Relaxed structures from a DFT study of the aqueous cleavage of the Ge-H bond of GeH(GeH3)2-H (a cluster model of germanium) by HF2⁻; 2 further explicit waters

They can include metastable forms and fragments. Learned potentials proposed many of the starting structures.

The reactants' complex (2 F, 3 Ge, 13 H and 2 O atoms, charge -1, singlet), relaxed in B3LYP-D4 in a continuum of water:
20
pbc="F F F"
Ge 1.219 2.393 0.235
Ge 0.761 0.386 1.536
Ge -1.61 0.207 2.065
H 1.234 -0.863 0.765
F 1.499 -2.723 -1.636
F 1.375 -0.599 -2.474
O -1.153 -0.037 -1.843
O -1.093 -2.614 -0.67
H 0.241 2.517 -0.95
H 2.658 2.389 -0.326
H 1.054 3.648 1.119
H 1.568 0.444 2.854
H -2.476 0.458 0.814
H -1.964 -1.186 2.628
H -1.993 1.263 3.125
H 1.46 -1.683 -2.05
H -0.202 -0.147 -2.089
H -1.153 0.636 -1.145
H -0.167 -2.781 -0.945
H -1.257 -1.709 -1.013

The products' complex (2 F, 3 Ge, 13 H and 2 O atoms, charge -1, singlet), relaxed in B3LYP-D4 in a continuum of water:
20
pbc="F F F"
Ge 0.257 -1.826 -0.475
Ge -0.586 -0.237 1.168
Ge 0.665 1.777 1.709
H 3.118 -0.592 1.105
F -0.086 -1.248 2.719
F -1.25 0.941 -0.574
O -3.189 -0.314 -1.833
O 0.487 1.535 -2.456
H 1.372 -1.18 -1.323
H -0.866 -2.278 -1.435
H 0.842 -3.08 0.209
H -2.087 -0.282 1.51
H -0.28 2.994 1.811
H 1.7 2.069 0.604
H 1.42 1.637 3.05
H 2.843 -0.97 1.704
H -2.461 0.166 -1.36
H -2.842 -1.212 -1.944
H 1.104 0.788 -2.452
H -0.16 1.314 -1.738

A reactant or product on its own (2 F, 5 H and 2 O atoms, charge -1, singlet), relaxed in B3LYP-D4 in a continuum of water:
9
pbc="F F F"
F -1.652 -0.553 0.598
O -0.202 -0.423 -1.637
O 1.805 0.495 0.173
F -0.127 0.197 2.127
H -0.888 -0.172 1.396
H -0.814 -0.476 -0.861
H -0.56 0.288 -2.189
H 1.22 0.208 -0.561
H 1.216 0.436 0.954
